Relaxed crystal structures

Sc3Co2C3 (I4/mmm), relaxed in r2SCAN:
{"group": "I4/mmm", "cell": {"a": 3.288, "c": 19.309}, "sites": [["Sc", "2b", 0, 0, 0.5], ["Sc", "4e", 0, 0, 0.3091], ["Co", "4e", 0, 0, 0.0964], ["C", "2a", 0, 0, 0], ["C", "4e", 0, 0, 0.1905]]}

Lu3Co2Si3 (Cmcm), relaxed in r2SCAN:
{"group": "Cmcm", "cell": {"a": 4.052, "b": 10.064, "c": 13.339}, "sites": [["Lu", "4c", 0, 0.1353, 0.25], ["Lu", "8f", 0, 0.4175, 0.1115], ["Co", "8f", 0, 0.2891, 0.5837], ["Si", "4c", 0, 0.831, 0.25], ["Si", "8f", 0, 0.1181, 0.0397]]}
